Relaxed structures: P63/mmc NbSe2(0001) on I4/mmm ZrAl3(001)

15 cells of NbSe2(0001) on 10 of ZrAl3(001), with [25-70] along [3-10]; the film is strained by +3.0% and −0.8% in the plane and −0.5% along its normal. The learned potential PET-MAD placed the film on the substrate, for up to three pairs of terminations. DFT then relaxed up to 6 Å on each side of the interface, with the rest of the substrate held and the rest of the film rigid, and the same atoms of each slab alone.

The interface (120 Al, 30 Nb, 60 Se and 40 Zr atoms), relaxed in r2SCAN+rVV10:
250
Lattice="3.994 11.9819 0 -11.9819 3.994 0 0 0 40.32" pbc="T T F"
Al -4 1.996 6.778
Al -0.006 1.996 6.778
Al -9.988 3.993 6.779
Al -5.994 3.993 6.779
Al -2 3.993 6.779
Al -7.994 5.99 6.778
Al -4 5.99 6.778
Al -0.006 5.99 6.778
Al -9.988 7.987 6.779
Al -5.994 7.987 6.779
Al -2 7.987 6.779
Al 1.994 7.987 6.779
Al -7.994 9.984 6.778
Al -4 9.984 6.778
Al -0.006 9.984 6.778
Al -5.994 11.981 6.779
Al -2 11.981 6.779
Al 1.994 11.981 6.779
Al -7.994 13.978 6.778
Al -4 13.978 6.778
Al -7.993 3.994 8.883
Al -3.999 3.994 8.883
Al -0.005 3.994 8.883
Al -7.993 7.988 8.883
Al -3.999 7.988 8.883
Al -0.005 7.988 8.883
Al -7.993 11.982 8.883
Al -3.999 11.982 8.883
Al -0.005 11.982 8.883
Al 3.989 11.982 8.883
Zr -2.001 1.996 8.979
Zr -9.989 5.99 8.979
Zr -5.995 5.99 8.979
Zr -2.001 5.99 8.979
Zr 1.993 5.99 8.979
Zr -5.995 9.984 8.979
Zr -2.001 9.984 8.979
Zr 1.993 9.984 8.979
Zr -5.995 13.978 8.979
Zr -2.001 13.978 8.979
Al -3.998 1.997 11.013
Al -0.003 1.996 11.013
Al -9.989 3.994 11.012
Al -5.995 3.994 11.012
Al -2.001 3.994 11.012
Al -7.992 5.99 11.013
Al -3.998 5.99 11.013
Al -0.003 5.99 11.013
Al -9.989 7.988 11.012
Al -5.995 7.988 11.012
Al -2.001 7.988 11.012
Al 1.994 7.988 11.012
Al -7.992 9.985 11.013
Al -3.998 9.985 11.013
Al -0.004 9.985 11.013
Al -5.995 11.982 11.012
Al -2.001 11.982 11.012
Al 1.994 11.982 11.012
Al -7.992 13.978 11.013
Al -3.998 13.978 11.013
Zr -5.991 1.997 13.031
Zr -1.997 1.997 13.031
Zr -9.985 5.991 13.031
Zr -5.991 5.991 13.031
Zr -1.997 5.991 13.031
Zr 1.997 5.991 13.031
Zr -5.991 9.985 13.031
Zr -1.997 9.985 13.031
Zr 1.997 9.985 13.031
Zr -5.991 13.979 13.031
Al 0 0 13.143
Al -7.988 3.994 13.143
Al -3.994 3.994 13.143
Al 0 3.994 13.143
Al -7.988 7.988 13.143
Al -3.994 7.988 13.143
Al 0 7.988 13.143
Al -7.988 11.982 13.143
Al -3.994 11.982 13.143
Al 0 11.982 13.143
Al -3.994 1.997 15.285
Al 0 1.997 15.285
Al -9.985 3.994 15.285
Al -5.991 3.994 15.285
Al -1.997 3.994 15.285
Al -7.988 5.991 15.285
Al -3.994 5.991 15.285
Al 0 5.991 15.285
Al -9.985 7.988 15.285
Al -5.991 7.988 15.285
Al -1.997 7.988 15.285
Al 1.997 7.988 15.285
Al -7.988 9.985 15.285
Al -3.994 9.985 15.285
Al 0 9.985 15.285
Al -5.991 11.982 15.285
Al -1.997 11.982 15.285
Al 1.997 11.982 15.285
Al -7.988 13.979 15.285
Al -3.994 13.979 15.285
Al -2.004 1.99 17.392
Al -9.99 5.979 17.387
Al -5.999 5.985 17.388
Al -1.996 5.996 17.372
Al -9.98 9.991 17.379
Al -5.984 9.989 17.399
Al -1.99 9.995 17.436
Al 1.998 9.989 17.44
Al -2.004 13.97 17.439
Zr -8.007 3.975 17.531
Zr -4.011 3.988 17.51
Zr -0.006 3.989 17.498
Zr -7.981 7.986 17.506
Zr -3.979 7.997 17.528
Zr 0.014 8.006 17.523
Zr -7.98 11.988 17.536
Zr -0.003 11.984 17.546
Zr 3.983 11.972 17.53
Al -5.997 13.974 17.45
Zr -3.994 11.981 17.557
Al -2.011 4.002 19.483
Al -4.007 5.989 19.527
Al 0.005 6.021 19.52
Al -9.985 7.972 19.468
Al -5.984 7.974 19.522
Al -4.006 1.983 19.591
Al -0.004 1.956 19.552
Al -10.017 3.97 19.64
Al -6.038 3.982 19.584
Al -8.011 5.937 19.556
Al -1.963 7.999 19.59
Al 2.005 7.988 19.611
Al -7.974 9.998 19.552
Al -3.966 9.986 19.607
Al 0.024 9.999 19.646
Al -5.99 11.961 19.642
Al 2.002 11.978 19.649
Al -8.001 13.976 19.638
Al -4.018 13.979 19.64
Al -1.969 11.982 19.661
Zr 0.006 4.011 21.443
Al -5.977 2.025 21.511
Al -1.973 2.079 21.507
Al -10.011 6.036 21.525
Al -6.038 5.968 21.532
Al -1.989 5.971 21.494
Zr -8.022 7.955 21.482
Al -9.989 9.9 21.467
Al -5.982 9.935 21.534
Al -1.953 9.967 21.527
Al 2.006 9.967 21.486
Al -6.043 13.911 21.495
Zr -3.95 4.037 21.552
Zr -4.051 7.934 21.617
Zr -3.934 11.963 21.829
Zr 0.022 7.94 21.875
Zr -8.035 11.906 21.899
Zr -8.09 3.932 21.967
Zr 0.098 12.036 21.991
Zr -7.991 15.958 21.993
Se -1.739 1.105 23.981
Se -10.181 4.897 23.974
Se 1.98 7.113 24
Se 0.32 10.115 24.016
Se -4.63 13.642 24.005
Se -8.131 13.883 23.986
Se 0.13 4.058 24.117
Se -6.701 4.658 24.147
Se -1.493 7.305 24.12
Se -8.361 7.821 24.134
Se -3.147 10.468 24.113
Se -6.574 10.795 24.116
Se -1.192 13.353 24.101
Se -3.33 4.323 24.163
Se -4.906 7.557 24.174
Nb -8.553 3.69 25.701
Nb 0.21 6.125 25.739
Nb -10.171 6.904 25.746
Nb 2.045 9.115 25.744
Nb 3.962 11.915 25.657
Nb 0.485 12.155 25.705
Nb -1.646 3.129 25.758
Nb -5.11 3.39 25.8
Nb -3.251 6.372 25.816
Nb -6.719 6.664 25.813
Nb -1.444 9.338 25.79
Nb -4.904 9.601 25.816
Nb -8.361 9.869 25.766
Nb -2.981 12.502 25.769
Nb -6.441 12.85 25.75
Se -1.696 1.071 27.317
Se -10.24 4.837 27.314
Se 0.137 4.069 27.368
Se -3.306 4.298 27.406
Se -6.789 4.588 27.394
Se 1.969 7.058 27.356
Se -1.449 7.274 27.396
Se -4.926 7.549 27.433
Se -8.412 7.831 27.399
Se 0.381 10.201 27.396
Se -3.097 10.489 27.423
Se -6.577 10.797 27.388
Se -1.16 13.334 27.393
Se -4.649 13.69 27.38
Se -8.127 13.966 27.364
Se 0.048 2.11 30.39
Se -3.414 2.376 30.39
Se -6.875 2.643 30.39
Se -1.55 5.305 30.39
Se -5.011 5.571 30.39
Se -8.473 5.838 30.39
Se 0.314 8.234 30.39
Se -3.147 8.5 30.39
Se -6.609 8.767 30.39
Se -10.07 9.033 30.39
Se 2.178 11.163 30.39
Se -1.284 11.429 30.39
Se -4.745 11.695 30.39
Se -8.207 11.962 30.39
Se -6.343 14.891 30.39
Nb -0.025 0.073 32.025
Nb -1.623 3.268 32.025
Nb -5.084 3.535 32.025
Nb -8.546 3.801 32.025
Nb 0.241 6.197 32.025
Nb -3.221 6.464 32.025
Nb -6.682 6.73 32.025
Nb -10.143 6.996 32.025
Nb 2.105 9.126 32.025
Nb -1.357 9.393 32.025
Nb -4.818 9.659 32.025
Nb -8.28 9.925 32.025
Nb 0.507 12.321 32.025
Nb -2.954 12.588 32.025
Nb -6.416 12.854 32.025
Se 0.046 2.105 33.678
Se -3.415 2.371 33.678
Se -6.877 2.638 33.678
Se -1.551 5.3 33.678
Se -5.013 5.567 33.678
Se -8.474 5.833 33.678
Se 0.313 8.229 33.678
Se -3.149 8.495 33.678
Se -6.61 8.762 33.678
Se -10.072 9.028 33.678
Se 2.177 11.158 33.678
Se -1.285 11.425 33.678
Se -4.746 11.691 33.678
Se -8.208 11.957 33.678
Se -6.344 14.886 33.678

The strained slab of P63/mmc NbSe2(0001) alone (30 Nb and 60 Se atoms), relaxed in r2SCAN+rVV10:
90
Lattice="3.994 11.9819 0 -11.9819 3.994 0 0 0 23.04" pbc="T T F"
Se -1.738 1.163 6.721
Se 0.126 4.091 6.721
Se -3.335 4.358 6.721
Se -6.797 4.624 6.721
Se -10.258 4.89 6.721
Se 1.99 7.02 6.721
Se -1.472 7.287 6.721
Se -4.933 7.553 6.721
Se -8.395 7.819 6.721
Se 0.392 10.216 6.721
Se -3.069 10.482 6.721
Se -6.531 10.748 6.721
Se -1.205 13.411 6.721
Se -4.667 13.677 6.721
Se -8.128 13.943 6.721
Nb -1.669 3.194 8.379
Nb -5.13 3.46 8.379
Nb -8.592 3.727 8.379
Nb 0.195 6.123 8.379
Nb -3.267 6.389 8.379
Nb -6.728 6.655 8.379
Nb -10.19 6.922 8.379
Nb 2.059 9.052 8.379
Nb -1.403 9.318 8.379
Nb -4.864 9.584 8.379
Nb -8.326 9.851 8.379
Nb 3.923 11.981 8.379
Nb 0.461 12.247 8.379
Nb -3 12.513 8.379
Nb -6.462 12.78 8.379
Se -1.74 1.162 10.02
Se 0.124 4.091 10.02
Se -3.337 4.357 10.02
Se -6.799 4.623 10.02
Se -10.26 4.889 10.02
Se 1.988 7.019 10.02
Se -1.474 7.286 10.02
Se -4.935 7.552 10.02
Se -8.396 7.818 10.02
Se 0.39 10.215 10.02
Se -3.071 10.481 10.02
Se -6.533 10.747 10.02
Se -1.207 13.41 10.02
Se -4.669 13.676 10.02
Se -8.13 13.942 10.02
Se 0.035 2.052 12.986
Se -3.426 2.318 12.986
Se -6.888 2.585 12.986
Se -1.562 5.247 12.986
Se -5.024 5.513 12.986
Se -8.485 5.78 12.986
Se 0.302 8.176 12.986
Se -3.16 8.442 12.986
Se -6.621 8.709 12.986
Se -10.083 8.975 12.986
Se 2.166 11.105 12.986
Se -1.296 11.371 12.986
Se -4.757 11.638 12.986
Se -8.219 11.904 12.986
Se -6.355 14.833 12.986
Nb -0.038 0.015 14.621
Nb -1.635 3.211 14.621
Nb -5.097 3.477 14.621
Nb -8.558 3.743 14.621
Nb 0.229 6.139 14.621
Nb -3.233 6.406 14.621
Nb -6.694 6.672 14.621
Nb -10.156 6.938 14.621
Nb 2.092 9.068 14.621
Nb -1.369 9.335 14.621
Nb -4.831 9.601 14.621
Nb -8.292 9.867 14.621
Nb 0.495 12.263 14.621
Nb -2.967 12.53 14.621
Nb -6.428 12.796 14.621
Se 0.034 2.047 16.274
Se -3.427 2.313 16.274
Se -6.889 2.58 16.274
Se -1.564 5.242 16.274
Se -5.025 5.509 16.274
Se -8.486 5.775 16.274
Se 0.3 8.171 16.274
Se -3.161 8.438 16.274
Se -6.623 8.704 16.274
Se -10.084 8.97 16.274
Se 2.164 11.1 16.274
Se -1.297 11.367 16.274
Se -4.759 11.633 16.274
Se -8.22 11.899 16.274
Se -6.356 14.828 16.274

The interface (120 Al, 30 Nb, 60 Se and 40 Zr atoms), relaxed in r2SCAN+rVV10:
250
Lattice="3.994 11.9819 0 -11.9819 3.994 0 0 0 40.32" pbc="T T F"
Al -5.994 1.998 6.855
Al -2 1.998 6.855
Al -9.988 5.992 6.855
Al -5.994 5.992 6.855
Al -2 5.992 6.855
Al 1.994 5.992 6.855
Al -5.994 9.986 6.855
Al -2 9.986 6.855
Al 1.994 9.986 6.855
Al -5.994 13.98 6.855
Zr -7.99 3.992 7.027
Zr -3.996 3.992 7.027
Zr -0.002 3.992 7.027
Zr -7.99 7.986 7.027
Zr -3.995 7.986 7.027
Zr -0.002 7.986 7.027
Zr -7.99 11.98 7.027
Zr -3.995 11.98 7.027
Zr -0.002 11.98 7.027
Zr 3.993 11.98 7.027
Al -3.994 1.996 8.982
Al 0 1.996 8.982
Al -9.984 3.995 8.982
Al -5.99 3.995 8.982
Al -1.996 3.995 8.982
Al -7.988 5.99 8.982
Al -3.994 5.99 8.982
Al 0 5.99 8.982
Al -9.984 7.989 8.982
Al -5.99 7.989 8.982
Al -1.996 7.989 8.982
Al 1.998 7.989 8.982
Al -7.988 9.984 8.982
Al -3.994 9.984 8.982
Al 0 9.984 8.982
Al -5.99 11.982 8.982
Al -1.996 11.982 8.982
Al 1.998 11.982 8.982
Al -7.988 13.978 8.982
Al -3.994 13.978 8.982
Zr -11.978 3.992 10.998
Zr -7.984 3.992 10.998
Zr -3.99 3.992 10.998
Zr 0.004 3.992 10.998
Zr -7.984 7.986 10.998
Zr -3.99 7.986 10.998
Zr 0.004 7.986 10.998
Zr -7.984 11.98 10.998
Zr -3.99 11.98 10.998
Zr 0.004 11.98 10.998
Al -5.988 1.995 11.167
Al -1.994 1.995 11.167
Al -9.982 5.989 11.167
Al -5.988 5.989 11.167
Al -1.994 5.989 11.167
Al -9.982 9.983 11.167
Al -5.988 9.983 11.167
Al -1.994 9.983 11.167
Al 2 9.983 11.167
Al -5.988 13.977 11.167
Al -3.994 1.997 13.257
Al 0 1.997 13.257
Al -9.985 3.994 13.257
Al -5.991 3.994 13.257
Al -1.997 3.994 13.257
Al -7.988 5.991 13.257
Al -3.994 5.991 13.257
Al 0 5.991 13.257
Al -9.985 7.988 13.257
Al -5.991 7.988 13.257
Al -1.997 7.988 13.257
Al 1.997 7.988 13.257
Al -7.988 9.985 13.257
Al -3.994 9.985 13.257
Al 0 9.985 13.257
Al -5.991 11.982 13.257
Al -1.997 11.982 13.257
Al 1.997 11.982 13.257
Al -7.988 13.979 13.257
Al -3.994 13.979 13.257
Al 0 0 15.398
Al -7.988 3.994 15.398
Al -3.994 3.994 15.398
Al 0 3.994 15.398
Al -7.988 7.988 15.398
Al -3.994 7.988 15.398
Al 0 7.988 15.398
Al -7.988 11.982 15.398
Al -3.994 11.982 15.398
Al 0 11.982 15.398
Zr -5.991 1.997 15.51
Zr -1.997 1.997 15.51
Zr -9.985 5.991 15.51
Zr -5.991 5.991 15.51
Zr -1.997 5.991 15.51
Zr 1.997 5.991 15.51
Zr -5.991 9.985 15.51
Zr -1.997 9.985 15.51
Zr 1.997 9.985 15.51
Zr -5.991 13.979 15.51
Al -3.998 1.998 17.549
Al -9.994 4 17.542
Al -6 4 17.547
Al -8.004 13.978 17.546
Al -4.002 13.979 17.543
Al -0.001 1.996 17.553
Al -1.991 3.996 17.552
Al -7.987 5.987 17.551
Al -3.994 5.993 17.551
Al 0.011 5.997 17.554
Al -9.972 7.982 17.552
Al -5.984 7.98 17.564
Al -1.996 7.984 17.566
Al 2 7.989 17.555
Al -7.973 9.991 17.558
Al -3.993 9.986 17.57
Al -0.011 9.98 17.561
Al -5.992 11.983 17.559
Al -2.005 11.984 17.562
Al 1.982 11.989 17.555
Zr -5.999 2.028 19.616
Zr -2 2.018 19.64
Al -8.017 3.986 19.645
Zr -9.991 5.979 19.639
Zr -1.978 5.97 19.638
Zr -9.933 9.97 19.619
Zr 1.963 10.002 19.623
Zr -6.026 14.007 19.589
Al -3.994 3.999 19.651
Al 0.034 3.998 19.667
Zr -6 5.963 19.657
Al -7.97 7.972 19.72
Al -3.983 7.966 19.709
Al 0.02 7.968 19.716
Zr -5.971 9.975 19.653
Zr -2.011 9.981 19.657
Al -7.983 12 19.692
Al -4.012 12.017 19.749
Al -0.03 11.999 19.702
Al 3.961 11.987 19.696
Al -3.995 1.958 21.67
Al 0.011 1.97 21.706
Al -10.016 3.961 21.734
Al -1.91 4.006 21.733
Al -8.018 5.969 21.71
Al -3.978 6.005 21.684
Al 0.106 6.022 21.726
Al -5.991 7.929 21.748
Al -1.97 7.917 21.743
Al -9.989 7.976 21.728
Al 2.009 7.973 21.707
Al -0.053 9.964 21.748
Al 1.982 12.023 21.747
Al -5.998 12.08 21.74
Al -4.055 13.967 21.705
Al -6.058 3.964 21.767
Al -3.992 10.043 21.763
Al -7.909 10.075 21.762
Al -2.015 12.08 21.758
Al -8.085 13.936 21.751
Se -4.204 3.996 23.773
Se -0.803 3.756 24.014
Se -7.628 4.351 24.003
Se -11.08 4.536 24.04
Se 1.169 6.713 24.071
Se -2.304 7.057 24.088
Se -5.81 7.321 24.138
Se -9.288 7.535 24.095
Se 1.435 12.715 24.114
Se -2.04 12.971 24.129
Se -5.449 13.266 24.091
Se 3.099 9.617 24.159
Se -0.408 9.916 24.185
Se -3.919 10.149 24.208
Se -7.388 10.409 24.182
Nb -2.535 2.835 25.688
Nb -5.949 3.132 25.672
Nb -9.386 3.395 25.731
Nb -0.669 5.822 25.717
Nb -4.118 6.05 25.669
Nb -11.038 6.569 25.723
Nb -7.572 6.324 25.752
Nb 1.23 8.712 25.8
Nb -2.215 8.996 25.822
Nb -5.726 9.271 25.848
Nb -9.202 9.532 25.8
Nb 3.157 11.654 25.796
Nb -0.346 11.927 25.827
Nb -3.833 12.182 25.832
Nb -7.279 12.444 25.831
Se -0.747 3.756 27.305
Se -4.177 4.027 27.273
Se -7.59 4.28 27.338
Se -2.526 0.87 27.396
Se -11.026 4.571 27.379
Se 1.095 6.675 27.402
Se -2.349 6.914 27.364
Se -5.757 7.17 27.379
Se -9.261 7.464 27.373
Se 3.032 9.627 27.426
Se -0.411 9.882 27.442
Se -2.026 13.146 27.397
Se -5.486 13.389 27.416
Se -3.899 10.142 27.45
Se -7.414 10.414 27.452
Se -0.732 1.751 30.393
Se -4.194 2.017 30.393
Se 1.132 4.679 30.393
Se -2.33 4.946 30.393
Se -5.791 5.212 30.393
Se -9.253 5.478 30.393
Se -0.466 7.875 30.393
Se -3.927 8.141 30.393
Se -7.389 8.407 30.393
Se 1.398 10.804 30.393
Se -2.063 11.07 30.393
Se -5.525 11.336 30.393
Se -8.986 11.602 30.393
Se -3.661 14.265 30.393
Se -7.122 14.531 30.393
Nb -2.403 2.909 32.028
Nb -5.864 3.175 32.028
Nb -9.326 3.442 32.028
Nb -0.539 5.838 32.028
Nb -4 6.104 32.028
Nb -7.462 6.37 32.028
Nb -10.923 6.637 32.028
Nb 1.325 8.767 32.028
Nb -2.136 9.033 32.028
Nb -5.598 9.299 32.028
Nb -9.059 9.566 32.028
Nb 3.189 11.696 32.028
Nb -0.273 11.962 32.028
Nb -3.734 12.228 32.028
Nb -7.196 12.495 32.028
Se -0.733 1.746 33.681
Se -4.195 2.012 33.681
Se 1.131 4.675 33.681
Se -2.331 4.941 33.681
Se -5.792 5.207 33.681
Se -9.254 5.474 33.681
Se -0.467 7.87 33.681
Se -3.929 8.136 33.681
Se -7.39 8.402 33.681
Se 1.397 10.799 33.681
Se -2.065 11.065 33.681
Se -5.526 11.331 33.681
Se -8.988 11.598 33.681
Se -3.662 14.26 33.681
Se -7.124 14.527 33.681
